Relaxed structures from a DFT study of interstitial H near the interface of SiO2 on the polar faces of 4H-SiC

They can include metastable forms and reference structures, such as a clean host or a free molecule. Learned potentials proposed many of the starting structures, and made any amorphous part.

A periodic cell (C91H9O63Si120, charge +1), relaxed in HSE06:
283
Lattice="11.0972 0 0 -0.4268 11.089 0 -0.8096 0.6209 25.9901" pbc="T T T"
C 4.061 4.632 0.51
C 3.169 7.622 0.637
C 7.964 1.045 0.744
C 4.939 1.631 0.658
C 0.971 5.297 0.733
C 6.157 6.861 0.712
C 8.274 9.032 0.709
C 10.853 0.114 0.776
C 1.889 2.379 0.771
C 10.016 3.05 0.799
C 7.034 3.889 0.789
C 9.185 6.066 0.814
C 0.184 8.289 0.814
C 5.308 9.815 0.788
C 2.32 10.559 0.768
Si 3.629 2.895 1.244
Si 2.752 5.849 1.181
Si 5.738 5.128 1.304
Si 4.877 8.085 1.342
Si 7.035 10.326 1.284
Si 1.462 0.66 1.393
Si 6.599 2.175 1.365
Si 0.609 3.576 1.398
Si 8.738 4.319 1.402
Si -0.225 6.583 1.446
Si 7.855 7.321 1.357
Si 1.896 8.817 1.354
Si 9.983 9.499 1.387
Si 4.037 11.041 1.372
Si 9.634 1.364 1.511
C 2.751 5.841 3.13
C 6.594 2.15 3.247
C 3.621 2.897 3.168
C 5.727 5.11 3.202
C 7.876 7.319 3.239
C 4.877 8.072 3.223
C 1.905 8.804 3.239
C 7.034 10.312 3.199
C 4.035 11.035 3.248
C 1.469 0.666 3.269
C 9.602 1.387 3.342
C 0.62 3.607 3.272
C 8.736 4.356 3.271
C -0.222 6.57 3.297
C 9.999 9.521 3.266
Si 5.309 3.386 3.849
Si 2.342 4.124 3.826
Si 4.448 6.34 3.828
Si 6.591 8.571 3.839
Si 6.171 0.428 3.868
Si 3.185 1.177 3.862
Si 0.211 1.894 3.928
Si 8.298 2.632 3.897
Si 10.445 4.843 3.898
Si 7.437 5.594 3.858
Si 1.497 7.071 3.856
Si 9.581 7.803 3.893
Si 3.606 9.306 3.87
Si 0.619 10.025 3.886
Si 8.726 10.749 3.905
C 5.311 3.38 5.748
C 2.343 4.125 5.737
C 7.441 5.595 5.749
C 4.452 6.343 5.731
C 6.589 8.565 5.738
C 6.168 0.416 5.758
C 3.183 1.172 5.764
C 0.2 1.896 5.801
C 8.296 2.631 5.776
C 10.442 4.848 5.775
C 1.493 7.073 5.751
C 9.584 7.807 5.774
C 3.606 9.304 5.763
C 0.62 10.029 5.779
C 8.722 10.753 5.784
Si 1.481 0.668 6.405
Si 9.578 1.394 6.387
Si 6.584 2.137 6.378
Si 3.611 2.892 6.388
Si 0.64 3.628 6.382
Si 8.726 4.361 6.374
Si 5.727 5.111 6.36
Si 2.761 5.843 6.383
Si -0.217 6.578 6.371
Si 7.863 7.327 6.362
Si 4.883 8.067 6.37
Si 1.906 8.798 6.391
Si 10.009 9.531 6.4
Si 7.013 10.277 6.397
Si 4.035 11.026 6.392
C 5.724 5.113 8.244
C -0.213 6.583 8.249
C 7.859 7.334 8.238
C 1.477 0.672 8.296
C 9.575 1.392 8.261
C 6.578 2.128 8.261
C 3.611 2.887 8.288
C 0.643 3.629 8.262
C 8.729 4.359 8.253
C 2.757 5.843 8.282
C 4.884 8.066 8.267
C 1.905 8.799 8.283
C 10.009 9.537 8.286
C 7.011 10.281 8.289
C 4.031 11.022 8.29
Si 10.038 3.107 8.847
Si 6.989 3.86 8.833
Si 9.16 6.117 8.823
Si 7.871 0.919 8.913
Si 4.88 1.653 8.937
Si 1.907 2.402 8.925
Si 4.031 4.61 8.915
Si 1.05 5.347 8.91
Si 6.161 6.833 8.886
Si 3.186 7.567 8.914
Si 0.196 8.302 8.9
Si 8.294 9.047 8.9
Si 5.305 9.786 8.92
Si 2.328 10.525 8.917
Si -0.666 11.268 8.908
C 10.049 3.095 10.711
C 6.979 3.85 10.685
C 9.159 6.123 10.672
C 7.873 0.925 10.825
C 1.904 2.411 10.836
C 4.035 4.611 10.824
C 1.048 5.343 10.823
C 6.162 6.832 10.784
C 3.189 7.57 10.82
C 0.19 8.296 10.792
C 8.291 9.047 10.796
C 5.303 9.787 10.827
C 2.32 10.529 10.811
C -0.672 11.276 10.804
C 4.876 1.653 10.868
Si 8.728 4.357 11.087
Si 1.464 0.679 11.413
Si 9.581 1.427 11.446
Si 6.601 2.168 11.443
Si 5.767 5.095 11.383
Si 2.761 5.845 11.448
Si -0.262 6.562 11.393
Si 7.878 7.301 11.383
Si 1.893 8.8 11.413
Si 10.008 9.543 11.391
Si 7.016 10.281 11.432
Si 3.599 2.904 11.496
Si 0.599 3.622 11.455
Si 4.897 8.062 11.458
Si 4.016 11.002 11.476
C 8.735 4.341 12.813
C 1.463 0.682 13.287
C 5.813 5.084 13.268
C -0.289 6.532 13.297
C 7.896 7.271 13.282
C 1.874 8.796 13.29
C 10.01 9.558 13.265
C 7.016 10.28 13.324
C 9.57 1.454 13.432
C 6.614 2.181 13.379
C 0.557 3.624 13.423
C 2.781 5.861 13.355
C 4.914 8.058 13.404
C 4.011 10.985 13.407
C 3.579 2.924 13.465
Si 10.187 4.797 13.841
Si 7.632 5.44 13.784
Si 9.59 7.812 13.842
Si 6.167 0.431 13.947
Si 8.346 2.886 13.865
Si 4.551 6.301 13.915
Si 1.417 7.071 13.889
Si 0.611 10.037 13.876
Si 8.722 10.774 13.921
Si 3.155 1.155 13.962
Si 0.201 1.875 13.991
Si 5.346 3.419 13.957
Si 2.247 4.199 14.031
Si 6.658 8.527 13.954
Si 3.552 9.217 14.023
C 8.713 4.41 15.129
H 1.259 7.142 15.337
O 9.535 7.945 15.476
O 0.668 10.195 15.531
O 6.078 0.438 15.571
O 2.926 1.05 15.603
O 5.517 3.635 15.594
O 4.786 6.168 15.55
O 6.988 8.571 15.589
O 3.321 8.954 15.646
O 8.736 10.523 15.562
O 0.357 1.625 15.708
O 2.001 4.482 15.654
Si 8.484 9.006 16.114
Si 1.524 0.515 16.211
H 8.691 4.465 16.213
Si 5.187 4.924 16.513
H -0.563 1.784 16.899
Si 6.248 0.738 17.119
Si 2.408 5.151 17.073
O 2.433 6.763 17.094
Si 3.071 8.257 17.096
O 7.571 1.699 17.264
O 3.883 4.59 17.412
O 4.973 1.537 17.718
O 6.269 5.277 17.66
O 8.747 8.972 17.688
O 4.526 8.198 17.784
O 1.157 11.505 17.827
O 10.143 1.805 17.864
O 6.063 10.42 17.879
O 2.077 9.122 18.046
O 1.5 4.582 18.293
Si 8.552 2.222 18.391
H -0.255 2.068 18.501
O 8.68 3.807 18.534
Si 5.561 9.073 18.638
O 8.942 6.503 18.709
Si 8.38 8.014 18.928
Si 1.468 10.318 18.939
O 6.771 8.082 19.037
Si 4.57 2.237 19.127
O 2.996 2.6 19.234
Si 5.858 5.066 19.252
O 5.485 3.506 19.444
Si 8.674 5.126 19.511
Si 1.902 3.717 19.61
O 8.298 1.406 19.732
H 4.806 5.962 19.717
O 0.053 10.037 19.658
O 4.838 9.551 19.983
O 0.491 2.996 20.069
O 7.202 5.263 20.144
O 2.5 10.681 20.149
O 4.967 1.156 20.242
O 9.038 8.606 20.262
O 9.792 4.855 20.631
Si 4.051 10.771 20.662
O 2.436 4.631 20.846
Si -0.996 9.667 20.836
Si 8.695 1.139 21.295
Si -0.506 3.593 21.259
O 9.271 10.965 21.337
O 9.552 2.456 21.693
O 1.057 6.661 21.753
O -0.215 8.978 22.063
O 7.339 0.943 22.153
Si 1.678 5.223 22.166
O 4.515 10.7 22.206
O 0.454 4.158 22.433
Si 0.214 7.601 22.772
Si 5.626 11.534 23.059
O 9.986 6.763 23.215
O 2.55 5.466 23.494
O 5.236 1.577 23.831
O 1.171 7.89 24.041
O 8.843 4.451 24.117
O 4.134 3.696 24.242
O 9.741 2.021 24.319
O 5.075 5.998 24.318
O 3.941 8.191 24.284
O 6.677 8.25 24.301
O 2.366 10.108 24.34
O 6.189 10.655 24.268
O 0.003 11.264 24.344
O 2.644 1.574 24.375
O 8.722 10.371 24.353
Si 9.592 5.867 24.498
Si 3.69 5.168 24.621
Si 4.091 2.201 24.766
Si 5.32 7.516 24.839
Si 2.446 8.56 24.782
Si 7.322 9.673 24.847
Si 1.502 11.323 24.919
Si 9.635 11.628 24.908
Si 8.796 3.116 25.07
O -0.095 5.667 25.31
O 7.445 2.142 25.357
O 8.551 6.755 25.369
H 0.997 3.008 25.667
H 6.255 4.496 25.685
H -0.647 8.865 25.71
H 4.468 10.447 25.685

A periodic cell (C91H9O63Si120, net moment 1 μB), relaxed in HSE06:
283
Lattice="11.0972 0 0 -0.4268 11.089 0 -0.8096 0.6209 25.9901" pbc="T T T"
C 4.054 4.633 0.511
C 3.163 7.623 0.635
C 7.96 1.046 0.741
C 4.932 1.633 0.659
C 0.965 5.299 0.731
C 6.15 6.862 0.711
C 8.268 9.031 0.71
C 10.846 0.113 0.78
C 1.883 2.38 0.772
C 10.01 3.051 0.802
C 7.028 3.889 0.787
C 9.18 6.067 0.813
C 0.178 8.289 0.814
C 5.301 9.816 0.79
C 2.314 10.559 0.774
Si 3.624 2.896 1.242
Si 2.747 5.85 1.179
Si 5.731 5.128 1.3
Si 4.871 8.085 1.339
Si 7.03 10.326 1.28
Si 1.455 0.661 1.393
Si 6.594 2.175 1.361
Si 0.603 3.578 1.396
Si 8.733 4.319 1.399
Si -0.23 6.583 1.444
Si 7.849 7.321 1.355
Si 1.891 8.817 1.354
Si 9.976 9.499 1.386
Si 4.031 11.042 1.372
Si 9.629 1.364 1.509
C 2.747 5.841 3.129
C 6.591 2.15 3.244
C 3.617 2.897 3.168
C 5.723 5.11 3.199
C 7.872 7.318 3.237
C 4.873 8.071 3.221
C 1.901 8.803 3.239
C 7.03 10.312 3.197
C 4.032 11.035 3.248
C 1.465 0.667 3.269
C 9.598 1.387 3.341
C 0.616 3.607 3.271
C 8.732 4.356 3.269
C -0.225 6.57 3.295
C 9.995 9.52 3.265
Si 5.306 3.386 3.846
Si 2.338 4.124 3.825
Si 4.444 6.34 3.825
Si 6.588 8.571 3.837
Si 6.168 0.428 3.866
Si 3.182 1.178 3.861
Si 0.207 1.894 3.926
Si 8.295 2.632 3.895
Si 10.441 4.843 3.896
Si 7.433 5.594 3.856
Si 1.494 7.07 3.854
Si 9.577 7.802 3.891
Si 3.603 9.306 3.869
Si 0.615 10.024 3.885
Si 8.722 10.749 3.903
C 5.309 3.379 5.744
C 2.341 4.124 5.734
C 7.438 5.595 5.746
C 4.45 6.342 5.727
C 1.491 7.072 5.747
C 6.586 8.564 5.735
C 6.167 0.415 5.755
C 3.181 1.172 5.761
C 0.198 1.896 5.797
C 8.293 2.63 5.772
C 10.44 4.848 5.772
C 9.581 7.806 5.771
C 3.604 9.303 5.761
C 0.618 10.028 5.776
C 8.72 10.753 5.781
Si 1.479 0.667 6.404
Si 9.575 1.394 6.386
Si 6.582 2.136 6.377
Si 3.61 2.891 6.386
Si 0.638 3.627 6.38
Si 8.724 4.36 6.372
Si 5.726 5.11 6.359
Si 2.76 5.843 6.382
Si -0.219 6.577 6.37
Si 7.861 7.327 6.361
Si 4.881 8.066 6.369
Si 1.905 8.796 6.389
Si 10.007 9.53 6.399
Si 7.011 10.276 6.395
Si 4.034 11.025 6.39
C 8.728 4.357 8.248
C 5.723 5.112 8.24
C -0.214 6.582 8.244
C 7.859 7.333 8.234
C 1.477 0.67 8.29
C 9.574 1.39 8.255
C 6.578 2.126 8.257
C 3.611 2.885 8.283
C 0.643 3.628 8.256
C 2.757 5.841 8.277
C 4.884 8.064 8.262
C 1.905 8.797 8.277
C 10.008 9.535 8.28
C 7.011 10.28 8.285
C 4.032 11.021 8.284
Si 10.038 3.105 8.846
Si 6.988 3.858 8.832
Si 9.16 6.115 8.821
Si 7.871 0.918 8.913
Si 4.88 1.652 8.937
Si 1.907 2.401 8.922
Si 4.031 4.608 8.914
Si 1.05 5.346 8.908
Si 6.161 6.831 8.885
Si 3.186 7.566 8.913
Si 0.195 8.301 8.898
Si 8.293 9.046 8.9
Si 5.306 9.784 8.919
Si 2.329 10.523 8.913
Si -0.667 11.266 8.905
C 10.05 3.093 10.704
C 6.98 3.847 10.68
C 9.16 6.121 10.667
C 7.875 0.923 10.821
C 1.905 2.409 10.825
C 4.035 4.609 10.818
C 1.049 5.342 10.814
C 6.163 6.83 10.779
C 3.19 7.567 10.816
C 0.191 8.294 10.786
C 8.292 9.045 10.792
C 5.306 9.784 10.821
C 2.325 10.524 10.799
C -0.671 11.274 10.794
C 4.877 1.65 10.863
Si 8.729 4.354 11.086
Si 1.469 0.675 11.403
Si 9.584 1.425 11.449
Si 6.603 2.164 11.445
Si 5.769 5.092 11.383
Si 2.762 5.843 11.448
Si -0.261 6.56 11.391
Si 7.879 7.298 11.382
Si 1.894 8.799 11.413
Si 10.011 9.542 11.39
Si 7.017 10.28 11.435
Si 3.598 2.901 11.495
Si 0.6 3.621 11.452
Si 4.898 8.06 11.459
Si 4.019 10.998 11.476
C 8.736 4.337 12.808
C 1.472 0.677 13.258
C 5.815 5.08 13.261
C -0.288 6.53 13.29
C 7.898 7.267 13.275
C 1.875 8.795 13.286
C 10.013 9.556 13.257
C 7.016 10.279 13.322
C 9.579 1.451 13.423
C 6.618 2.177 13.374
C 0.56 3.624 13.402
C 2.781 5.858 13.351
C 4.917 8.054 13.399
C 4.016 10.979 13.397
C 3.579 2.921 13.455
Si 10.19 4.791 13.837
Si 7.636 5.434 13.784
Si 9.593 7.812 13.837
Si 8.353 2.88 13.867
Si 4.553 6.296 13.914
Si 1.418 7.07 13.887
Si 0.615 10.044 13.876
Si 8.726 10.773 13.922
Si 6.166 0.43 13.96
Si 3.157 1.146 13.955
Si 0.221 1.872 13.986
Si 5.346 3.414 13.952
Si 2.242 4.195 14.033
Si 6.662 8.525 13.953
Si 3.552 9.214 14.026
C 8.717 4.405 15.125
H 1.257 7.142 15.334
O 4.791 6.16 15.541
O 9.537 7.941 15.467
O 0.666 10.212 15.519
O 6.058 0.449 15.576
O 2.947 1.026 15.584
O 0.422 1.655 15.646
O 5.51 3.627 15.581
O 1.985 4.483 15.648
O 6.991 8.559 15.583
O 3.324 8.94 15.643
O 8.733 10.51 15.551
Si 8.486 9 16.116
Si 1.523 0.541 16.209
H 8.7 4.445 16.21
Si 5.179 4.911 16.508
Si 6.209 0.755 17.14
H 10.386 1.765 17.082
Si 2.395 5.136 17.081
O 2.443 6.749 17.072
Si 3.067 8.246 17.101
O 7.439 1.78 17.323
O 3.872 4.566 17.39
O 6.26 5.275 17.645
O 4.875 1.465 17.738
O 8.751 8.943 17.683
O 4.518 8.198 17.796
O 1.216 11.489 17.81
O 10.006 1.549 17.942
O 6.057 10.411 17.854
O 2.057 9.087 18.044
O 1.501 4.6 18.316
Si 8.597 2.159 18.382
O 8.704 3.78 18.512
Si 5.571 9.075 18.633
O 8.937 6.478 18.705
Si 8.382 7.987 18.926
Si 1.469 10.312 18.923
O 6.772 8.073 19.026
Si 4.534 2.221 19.134
Si 5.859 5.04 19.238
O 2.972 2.609 19.265
O 5.461 3.489 19.409
Si 8.677 5.075 19.484
Si 1.872 3.72 19.638
H 4.81 5.941 19.705
O 0.063 10.019 19.653
O 8.166 1.46 19.777
O 4.876 9.563 19.992
O 7.199 5.233 20.124
O 2.516 10.64 20.135
O 0.506 3.031 20.165
O 4.941 1.169 20.28
O 9.041 8.593 20.254
O 9.759 4.857 20.655
Si 4.056 10.766 20.661
Si 10.084 9.687 20.81
O 2.428 4.658 20.867
Si 8.667 1.163 21.276
Si -0.527 3.604 21.285
O 9.236 10.972 21.305
O 9.54 2.456 21.73
O 1.053 6.696 21.762
H 1.477 1.082 21.893
O -0.247 9.009 22.066
O 7.343 0.938 22.203
Si 1.651 5.243 22.17
O 4.511 10.687 22.215
O 0.409 4.216 22.478
Si 0.193 7.633 22.762
Si 5.619 11.529 23.062
O 9.973 6.789 23.222
O 2.531 5.489 23.506
O 5.219 1.567 23.843
O 1.145 7.922 24.045
O 8.832 4.46 24.127
O 4.119 3.699 24.243
O 9.755 2.031 24.338
O 5.069 5.996 24.323
O 3.929 8.187 24.285
O 6.671 8.248 24.302
O 6.161 10.651 24.292
O 2.624 1.585 24.394
O 2.377 10.119 24.352
O 8.706 10.38 24.358
O -0.005 11.246 24.362
Si 9.59 5.876 24.491
Si 3.675 5.173 24.614
Si 4.08 2.203 24.766
Si 5.311 7.516 24.835
Si 2.435 8.565 24.777
Si 7.308 9.676 24.846
Si 1.496 11.323 24.925
Si 9.627 11.629 24.909
Si 8.795 3.121 25.069
O -0.1 5.668 25.31
O 7.445 2.143 25.356
O 8.552 6.762 25.372
H 0.991 3.009 25.668
H 6.249 4.497 25.684
H -0.651 8.865 25.71
H 4.462 10.45 25.688

A periodic cell (C91H9O63Si120, charge -1), relaxed in HSE06:
283
Lattice="11.0972 0 0 -0.4268 11.089 0 -0.8096 0.6209 25.9901" pbc="T T T"
C 4.042 4.626 0.519
C 3.152 7.617 0.64
C 7.945 1.04 0.747
C 4.908 1.631 0.683
C 0.952 5.29 0.737
C 6.137 6.855 0.714
C 8.254 9.026 0.702
C 10.833 0.109 0.782
C 1.87 2.376 0.781
C 9.996 3.043 0.81
C 7.016 3.883 0.792
C 9.17 6.061 0.814
C 0.168 8.284 0.816
C 5.29 9.813 0.79
C 2.302 10.552 0.777
Si 2.736 5.846 1.178
Si 3.608 2.894 1.255
Si 5.719 5.123 1.3
Si 7.838 7.317 1.348
Si 4.859 8.08 1.335
Si 7.02 10.319 1.276
Si 1.443 0.653 1.391
Si 6.579 2.169 1.364
Si 0.589 3.572 1.4
Si 8.723 4.313 1.399
Si -0.24 6.578 1.443
Si 1.881 8.811 1.352
Si 9.964 9.494 1.378
Si 4.016 11.035 1.376
Si 9.617 1.357 1.512
C 2.74 5.837 3.133
C 6.584 2.147 3.249
C 3.608 2.895 3.179
C 5.717 5.106 3.203
C 7.866 7.314 3.236
C 4.867 8.068 3.222
C 1.895 8.799 3.242
C 7.024 10.307 3.197
C 1.458 0.662 3.272
C 9.592 1.382 3.346
C 0.609 3.602 3.278
C 8.725 4.353 3.272
C -0.23 6.566 3.297
C 9.988 9.515 3.264
C 4.025 11.029 3.254
Si 5.3 3.383 3.85
Si 2.331 4.122 3.829
Si 4.438 6.337 3.825
Si 6.583 8.567 3.835
Si 6.162 0.423 3.866
Si 3.175 1.173 3.863
Si 0.201 1.889 3.929
Si 8.289 2.629 3.896
Si 10.436 4.839 3.897
Si 7.428 5.591 3.856
Si 1.489 7.066 3.855
Si 9.573 7.799 3.889
Si 3.597 9.301 3.87
Si 0.609 10.02 3.883
Si 8.716 10.744 3.903
C 5.309 3.377 5.748
C 2.34 4.122 5.738
C 7.438 5.593 5.747
C 4.449 6.34 5.729
C 1.49 7.069 5.75
C 6.586 8.562 5.735
C 6.167 0.413 5.757
C 3.18 1.169 5.764
C 0.197 1.893 5.801
C 8.293 2.629 5.775
C 10.439 4.846 5.774
C 9.581 7.803 5.771
C 3.604 9.3 5.763
C 0.617 10.025 5.777
C 8.72 10.75 5.782
Si 1.479 0.664 6.405
Si 9.576 1.391 6.387
Si 6.582 2.134 6.378
Si 3.61 2.889 6.388
Si 0.637 3.626 6.382
Si 8.725 4.358 6.373
Si 5.726 5.108 6.36
Si 2.76 5.841 6.383
Si -0.218 6.575 6.371
Si 7.862 7.325 6.36
Si 4.882 8.063 6.37
Si 1.905 8.794 6.39
Si 10.008 9.527 6.399
Si 7.012 10.274 6.396
Si 4.034 11.023 6.391
C 8.734 4.357 8.248
C 5.729 5.111 8.24
C -0.208 6.581 8.244
C 7.865 7.332 8.234
C 1.482 0.669 8.292
C 9.579 1.39 8.256
C 6.583 2.125 8.258
C 3.616 2.885 8.284
C 0.648 3.628 8.258
C 2.762 5.841 8.278
C 4.89 8.063 8.262
C 1.91 8.796 8.277
C 10.014 9.534 8.281
C 7.017 10.279 8.284
C 4.037 11.021 8.285
Si 10.044 3.104 8.848
Si 6.995 3.857 8.833
Si 9.167 6.115 8.823
Si 7.878 0.917 8.915
Si 4.886 1.652 8.939
Si 1.913 2.401 8.925
Si 4.037 4.608 8.916
Si 1.056 5.346 8.911
Si 6.169 6.831 8.884
Si 3.193 7.566 8.914
Si 0.202 8.3 8.901
Si 8.3 9.046 8.902
Si 5.312 9.784 8.92
Si 2.336 10.522 8.915
Si -0.661 11.265 8.908
C 10.061 3.093 10.705
C 6.992 3.848 10.679
C 9.172 6.122 10.668
C 7.886 0.923 10.821
C 1.916 2.412 10.825
C 4.046 4.61 10.817
C 1.06 5.343 10.817
C 6.177 6.83 10.774
C 3.203 7.569 10.814
C 0.203 8.296 10.787
C 8.303 9.046 10.793
C 5.318 9.786 10.818
C 2.336 10.526 10.799
C -0.661 11.275 10.795
C 4.888 1.653 10.862
Si 8.742 4.355 11.088
Si 1.48 0.677 11.405
Si 6.615 2.165 11.448
Si 5.781 5.094 11.381
Si -0.248 6.562 11.399
Si 7.892 7.3 11.386
Si 1.908 8.8 11.416
Si 10.023 9.543 11.394
Si 7.029 10.281 11.439
Si 9.595 1.426 11.455
Si 3.609 2.904 11.5
Si 0.612 3.622 11.458
Si 2.774 5.846 11.451
Si 4.915 8.06 11.456
Si 4.032 11.001 11.476
C 8.753 4.339 12.808
C 1.488 0.68 13.255
C 5.832 5.082 13.252
C 2.799 5.863 13.349
C -0.27 6.534 13.296
C 7.916 7.269 13.275
C 1.897 8.798 13.285
C 10.031 9.558 13.257
C 7.033 10.283 13.322
C 9.594 1.453 13.424
C 6.634 2.18 13.372
C 0.575 3.627 13.406
C 4.942 8.055 13.383
C 4.036 10.985 13.391
C 3.593 2.926 13.456
Si 10.205 4.794 13.842
Si 7.652 5.437 13.784
Si 9.609 7.817 13.849
Si 8.369 2.884 13.87
Si 4.574 6.301 13.909
Si 1.439 7.076 13.896
Si 0.635 10.047 13.877
Si 8.743 10.773 13.93
Si 6.184 0.434 13.967
Si 3.172 1.148 13.956
Si 0.237 1.871 13.995
Si 5.364 3.418 13.951
Si 2.256 4.204 14.042
Si 6.684 8.528 13.96
Si 3.585 9.216 14.014
C 8.73 4.411 15.124
H 1.288 7.153 15.344
O 4.825 6.162 15.529
O 9.551 7.945 15.472
O 0.693 10.213 15.513
O 6.078 0.458 15.578
O 2.961 1.032 15.578
O 0.436 1.651 15.646
O 5.541 3.636 15.572
O 1.992 4.515 15.649
O 7.014 8.566 15.581
O 3.409 8.929 15.618
O 8.752 10.51 15.551
Si 8.507 9.004 16.148
Si 1.541 0.541 16.219
H 8.713 4.453 16.209
Si 5.206 4.916 16.506
Si 6.249 0.791 17.144
Si 2.427 5.163 17.086
O 2.535 6.773 17.069
Si 3.201 8.26 17.099
H 10.393 1.766 17.187
O 7.467 1.842 17.272
O 3.892 4.555 17.364
O 6.278 5.291 17.64
O 4.912 1.505 17.728
O 8.777 8.974 17.698
O 4.668 8.2 17.761
O 1.232 11.497 17.805
O 6.114 10.463 17.873
O 9.977 1.582 18.035
O 2.236 9.157 18.001
O 1.526 4.643 18.318
Si 8.569 2.258 18.388
O 8.724 3.882 18.438
Si 5.655 9.114 18.662
O 8.977 6.555 18.77
Si 1.48 10.277 18.901
Si 8.506 8.103 19.048
Si 4.541 2.247 19.126
O 6.87 8.176 19.131
O 2.979 2.636 19.227
Si 5.883 5.066 19.24
O 5.453 3.525 19.412
Si 8.705 5.133 19.483
O 0.092 9.778 19.464
Si 1.878 3.732 19.632
H 4.836 5.981 19.687
O 8.027 1.678 19.788
O 4.847 9.594 19.96
O 0.518 3.033 20.141
O 7.219 5.248 20.122
O 2.487 10.668 20.137
O 4.922 1.19 20.27
O 9.218 8.681 20.316
Si 4.022 10.787 20.642
O 9.755 4.816 20.66
O 2.434 4.648 20.876
Si -0.852 9.964 20.881
Si 8.543 1.197 21.248
O 8.808 10.865 21.198
Si -0.529 3.555 21.273
H -0.04 11.157 21.306
O 9.559 2.396 21.721
O 1.046 6.672 21.773
O -0.257 9.009 22.141
O 7.22 1.123 22.224
Si 1.63 5.221 22.171
O 4.474 10.707 22.201
O 0.406 4.172 22.473
Si 0.172 7.632 22.749
Si 5.575 11.549 23.053
O 9.974 6.743 23.223
O 2.514 5.451 23.515
O 5.165 1.507 23.928
O 8.797 4.454 24.144
O 1.139 7.862 24.066
O 6.16 10.629 24.24
O 9.744 2.033 24.348
O 4.128 3.687 24.269
O 5.051 5.988 24.331
O 3.918 8.185 24.294
O 6.663 8.226 24.315
O 2.579 1.595 24.416
O 2.356 10.106 24.358
O 8.697 10.375 24.369
O -0.023 11.237 24.375
Si 9.584 5.859 24.489
Si 3.659 5.16 24.614
Si 4.037 2.196 24.796
Si 5.296 7.509 24.835
Si 2.41 8.546 24.768
Si 7.296 9.669 24.823
Si 1.475 11.312 24.92
Si 9.611 11.626 24.902
Si 8.777 3.113 25.072
O -0.116 5.626 25.326
O 7.429 2.135 25.366
O 8.56 6.762 25.379
H 0.981 3.007 25.677
H 6.236 4.489 25.688
H -0.656 8.858 25.711
H 4.451 10.449 25.687
